Relaxed structures: P-3m1 SrZn2As2(0001) on F-43m GaAs(111)A

4 cells of SrZn2As2(0001) on 4 of GaAs(111)A, with [2-1-10] along [10-1]; the film is strained by −4.9% and −4.9% in the plane and +3.1% along its normal. The learned potential PET-MAD placed the film on the substrate, for up to three pairs of terminations. DFT then relaxed up to 6 Å on each side of the interface, with the rest of the substrate held and the rest of the film rigid, and the same atoms of each slab alone.

The interface (60 As, 28 Ga, 16 Sr and 32 Zn atoms), relaxed in r2SCAN+rVV10:
136
Lattice="7.9899 0 0 3.9949 6.9194 0 0 0 64.8" pbc="T T F"
Ga 7.99 0.002 6.812
As 4 2.304 7.679
As 7.991 2.205 8.102
As 5.91 5.815 8.094
As 10.081 5.816 8.099
Ga 3.998 0.146 8.761
Ga 2.131 3.383 8.755
Ga 5.864 3.388 8.76
Ga 0.01 0 9.322
As 5.997 3.462 11.288
As 9.984 3.462 11.284
As 7.992 6.913 11.288
As 0.001 0.001 11.623
Ga 1.998 1.153 12.177
Ga 5.992 1.153 12.177
Ga 3.995 4.613 12.177
Ga 7.99 4.613 12.177
As 1.998 1.153 14.623
As 5.992 1.153 14.623
As 3.995 4.613 14.623
As 7.99 4.613 14.623
Ga 3.995 2.307 15.438
Ga 7.99 2.307 15.438
Ga 5.992 5.766 15.438
Ga 9.987 5.766 15.438
As 3.995 2.307 17.885
As 7.99 2.307 17.885
As 5.992 5.766 17.885
As 9.987 5.766 17.885
Ga 0 0 18.7
Ga 3.995 0 18.7
Ga 1.998 3.46 18.7
Ga 5.992 3.46 18.7
As 0 0 21.147
As 3.995 0 21.147
As 1.998 3.46 21.147
As 5.992 3.46 21.147
Ga 1.998 1.153 21.962
Ga 5.992 1.153 21.962
Ga 3.995 4.613 21.962
Ga 7.99 4.613 21.962
As 1.981 1.168 24.404
As 6.011 1.169 24.403
As 3.997 4.623 24.402
As 7.992 4.643 24.433
Ga 3.997 2.307 25.169
Ga 5.978 5.789 25.238
Ga 10.005 5.789 25.241
Ga 7.992 2.338 25.257
As 4.006 2.131 27.629
As 8.013 1.846 27.676
As 5.824 5.687 27.688
As 10.291 5.744 27.69
Ga 6.144 3.34 28.149
Ga 9.871 3.387 28.14
Ga 8.041 6.612 28.131
Zn 5.868 5.962 30.219
Zn 10.117 5.958 30.24
Zn 8 2.334 30.273
Zn 3.999 2.405 30.32
As 3.994 0.073 30.87
As 6.01 3.602 30.857
As 9.98 3.599 30.874
As 7.995 0.139 31.167
Sr 2.033 1.27 33.011
Sr 5.979 1.272 33.008
Sr 4.009 4.708 33.004
Sr 8.002 4.716 32.969
As 4.014 2.419 35.035
As 8.009 2.418 35.02
As 6.014 5.873 35.019
As 10.004 5.874 35.018
Zn 4.011 0.108 35.802
Zn 8.006 0.108 35.802
Zn 6.009 3.568 35.802
Zn 10.004 3.568 35.802
Zn 4.011 2.414 37.629
Zn 8.006 2.414 37.629
Zn 6.008 5.873 37.629
Zn 10.003 5.873 37.629
As 4.011 0.107 38.425
As 8.006 0.107 38.425
As 6.009 3.567 38.425
As 10.004 3.567 38.425
Sr 2.014 1.261 40.451
Sr 6.009 1.261 40.451
Sr 4.011 4.721 40.451
Sr 8.006 4.721 40.451
As 4.011 2.415 42.478
As 8.006 2.415 42.478
As 6.009 5.874 42.478
As 10.004 5.874 42.478
Zn 4.011 0.108 43.274
Zn 8.006 0.108 43.274
Zn 6.009 3.568 43.274
Zn 10.004 3.568 43.274
Zn 4.011 2.414 45.101
Zn 8.006 2.414 45.101
Zn 6.008 5.873 45.101
Zn 10.003 5.873 45.101
As 4.011 0.107 45.897
As 8.006 0.107 45.897
As 6.009 3.567 45.897
As 10.004 3.567 45.897
Sr 2.014 1.261 47.923
Sr 6.009 1.261 47.923
Sr 4.011 4.721 47.923
Sr 8.006 4.721 47.923
As 4.011 2.415 49.95
As 8.006 2.415 49.95
As 6.009 5.874 49.95
As 10.004 5.874 49.95
Zn 4.011 0.108 50.745
Zn 8.006 0.108 50.745
Zn 6.009 3.568 50.745
Zn 10.004 3.568 50.745
Zn 4.011 2.414 52.573
Zn 8.006 2.414 52.573
Zn 6.008 5.873 52.573
Zn 10.003 5.873 52.573
As 4.011 0.107 53.368
As 8.006 0.107 53.368
As 6.009 3.567 53.368
As 10.004 3.567 53.368
Sr 2.012 1.26 55.392
Sr 6.007 1.26 55.392
Sr 4.009 4.719 55.392
Sr 8.004 4.719 55.392
As 4.01 2.415 57.551
As 8.005 2.415 57.551
As 6.008 5.874 57.551
As 10.002 5.874 57.551
Zn 4.011 0.108 57.993
Zn 8.006 0.108 57.993
Zn 6.009 3.567 57.993
Zn 10.004 3.567 57.993

The strained slab of P-3m1 SrZn2As2(0001) alone (32 As, 16 Sr and 32 Zn atoms), relaxed in r2SCAN+rVV10:
80
Lattice="7.9899 0 0 3.9949 6.9194 0 0 0 40.96" pbc="T T F"
Zn 4.017 2.391 6.678
Zn 8.011 2.392 6.677
Zn 6.014 5.851 6.677
Zn 10.009 5.851 6.678
As 4.015 0.085 7.122
As 8.01 0.084 7.118
As 6.013 3.545 7.119
As 10.007 3.545 7.119
Sr 2.016 1.239 9.277
Sr 6.012 1.239 9.277
Sr 4.014 4.699 9.277
Sr 8.009 4.699 9.279
As 4.016 2.392 11.303
As 8.011 2.392 11.303
As 6.014 5.852 11.303
As 10.009 5.852 11.303
Zn 4.017 0.085 12.092
Zn 8.012 0.085 12.092
Zn 6.014 3.545 12.092
Zn 10.009 3.545 12.092
Zn 4.016 2.391 13.919
Zn 8.011 2.391 13.919
Zn 6.014 5.85 13.919
Zn 10.009 5.85 13.919
As 4.017 0.084 14.715
As 8.012 0.084 14.715
As 6.014 3.544 14.715
As 10.009 3.544 14.715
Sr 2.019 1.238 16.741
Sr 6.014 1.238 16.741
Sr 4.017 4.698 16.741
Sr 8.012 4.698 16.741
As 4.017 2.392 18.768
As 8.012 2.392 18.768
As 6.014 5.851 18.768
As 10.009 5.851 18.768
Zn 4.017 0.085 19.563
Zn 8.012 0.085 19.563
Zn 6.014 3.545 19.563
Zn 10.009 3.545 19.563
Zn 4.016 2.391 21.391
Zn 8.011 2.391 21.391
Zn 6.014 5.85 21.391
Zn 10.009 5.85 21.391
As 4.017 0.084 22.187
As 8.012 0.084 22.187
As 6.014 3.544 22.187
As 10.009 3.544 22.187
Sr 2.019 1.238 24.213
Sr 6.014 1.238 24.213
Sr 4.017 4.698 24.213
Sr 8.012 4.698 24.213
As 4.017 2.392 26.24
As 8.012 2.392 26.24
As 6.014 5.851 26.24
As 10.009 5.851 26.24
Zn 4.017 0.085 27.035
Zn 8.012 0.085 27.035
Zn 6.014 3.545 27.035
Zn 10.009 3.545 27.035
Zn 4.016 2.391 28.862
Zn 8.011 2.391 28.862
Zn 6.014 5.85 28.862
Zn 10.009 5.85 28.862
As 4.017 0.084 29.658
As 8.012 0.084 29.658
As 6.014 3.544 29.658
As 10.009 3.544 29.658
Sr 2.017 1.237 31.682
Sr 6.012 1.237 31.682
Sr 4.015 4.696 31.682
Sr 8.009 4.696 31.682
As 4.016 2.392 33.841
As 8.01 2.392 33.841
As 6.013 5.851 33.841
As 10.008 5.851 33.841
Zn 4.017 0.085 34.283
Zn 8.012 0.085 34.283
Zn 6.014 3.544 34.283
Zn 10.009 3.544 34.283

The interface (60 As, 28 Ga, 16 Sr and 32 Zn atoms), relaxed in r2SCAN+rVV10:
136
Lattice="7.9899 0 0 3.9949 6.9194 0 0 0 64.8" pbc="T T F"
As 4.051 2.331 6.701
As 7.944 2.33 6.703
As 5.997 5.704 6.698
Ga 0.418 0.232 7.8
Ga 3.59 0.231 7.797
Ga 2.004 2.982 7.797
Ga 5.997 3.459 7.778
As 5.994 3.458 10.232
As 9.989 3.481 10.206
As 8.008 6.909 10.21
As 11.969 6.908 10.209
Ga 1.998 1.155 11.034
Ga 5.993 1.17 11.03
Ga 4.011 4.605 11.031
Ga 7.975 4.605 11.03
As 1.998 1.153 13.488
As 5.992 1.153 13.488
As 3.995 4.613 13.488
As 7.99 4.613 13.488
Ga 3.995 2.307 14.303
Ga 7.99 2.307 14.303
Ga 5.992 5.766 14.303
Ga 9.987 5.766 14.303
As 3.995 2.307 16.75
As 7.99 2.307 16.75
As 5.992 5.766 16.75
As 9.987 5.766 16.75
Ga 0 0 17.565
Ga 3.995 0 17.565
Ga 1.998 3.46 17.565
Ga 5.992 3.46 17.565
As 0 0 20.012
As 3.995 0 20.012
As 1.998 3.46 20.012
As 5.992 3.46 20.012
Ga 1.998 1.153 20.827
Ga 5.992 1.153 20.827
Ga 3.995 4.613 20.827
Ga 7.99 4.613 20.827
As 1.998 1.153 23.273
As 5.992 1.153 23.273
As 3.995 4.613 23.273
As 7.99 4.613 23.273
Ga 3.996 2.307 24.073
Ga 7.992 2.308 24.066
Ga 9.988 5.767 24.07
Ga 5.994 5.767 24.176
As 3.924 2.347 26.509
As 8.056 2.349 26.5
As 9.983 5.682 26.505
As 5.99 5.766 26.724
Ga 4.085 0.053 27.313
Ga 7.9 0.055 27.315
Ga 5.994 3.359 27.33
Ga 9.984 3.457 27.637
As 5.997 1.134 29.035
Zn 2.006 3.469 30.019
Zn 0.008 0.012 30.178
Zn 4.003 0.016 30.188
Zn 5.999 3.438 30.167
As 6.001 5.759 30.713
As 3.959 2.332 31.004
As 8.039 2.332 31.004
As 9.993 5.735 30.993
Sr 1.996 1.124 32.983
Sr 5.995 1.158 32.998
Sr 4.012 4.625 32.977
Sr 7.966 4.626 32.979
As 5.985 3.46 35.044
As 9.98 3.457 35.025
As 7.984 6.916 35.045
As 11.979 6.915 35.045
Zn 3.992 2.306 35.81
Zn 7.987 2.306 35.81
Zn 5.989 5.766 35.81
Zn 9.984 5.766 35.81
Zn 3.991 0 37.638
Zn 7.986 0 37.638
Zn 5.989 3.46 37.638
Zn 9.984 3.46 37.638
As 3.992 2.307 38.433
As 7.987 2.307 38.433
As 5.989 5.767 38.433
As 9.984 5.767 38.433
Sr 1.994 1.153 40.46
Sr 5.989 1.153 40.46
Sr 3.992 4.613 40.46
Sr 7.987 4.613 40.46
As 5.989 3.459 42.487
As 9.984 3.459 42.487
As 7.987 6.919 42.487
As 11.982 6.919 42.487
Zn 3.992 2.306 43.282
Zn 7.987 2.306 43.282
Zn 5.989 5.766 43.282
Zn 9.984 5.766 43.282
Zn 3.991 0 45.109
Zn 7.986 0 45.109
Zn 5.989 3.46 45.109
Zn 9.984 3.46 45.109
As 3.992 2.307 45.905
As 7.987 2.307 45.905
As 5.989 5.767 45.905
As 9.984 5.767 45.905
Sr 1.994 1.153 47.932
Sr 5.989 1.153 47.932
Sr 3.992 4.613 47.932
Sr 7.987 4.613 47.932
As 5.989 3.459 49.959
As 9.984 3.459 49.959
As 7.987 6.919 49.959
As 11.982 6.919 49.959
Zn 3.992 2.306 50.754
Zn 7.987 2.306 50.754
Zn 5.989 5.766 50.754
Zn 9.984 5.766 50.754
Zn 3.991 0 52.581
Zn 7.986 0 52.581
Zn 5.989 3.46 52.581
Zn 9.984 3.46 52.581
As 3.992 2.307 53.377
As 7.987 2.307 53.377
As 5.989 5.767 53.377
As 9.984 5.767 53.377
Sr 1.992 1.154 55.4
Sr 5.987 1.154 55.4
Sr 3.99 4.614 55.4
Sr 7.984 4.614 55.4
As 3.99 -0.001 57.559
As 7.985 -0.001 57.559
As 5.988 3.459 57.559
As 9.983 3.459 57.559
Zn 3.992 2.306 58.002
Zn 7.987 2.306 58.002
Zn 5.989 5.766 58.002
Zn 9.984 5.766 58.002
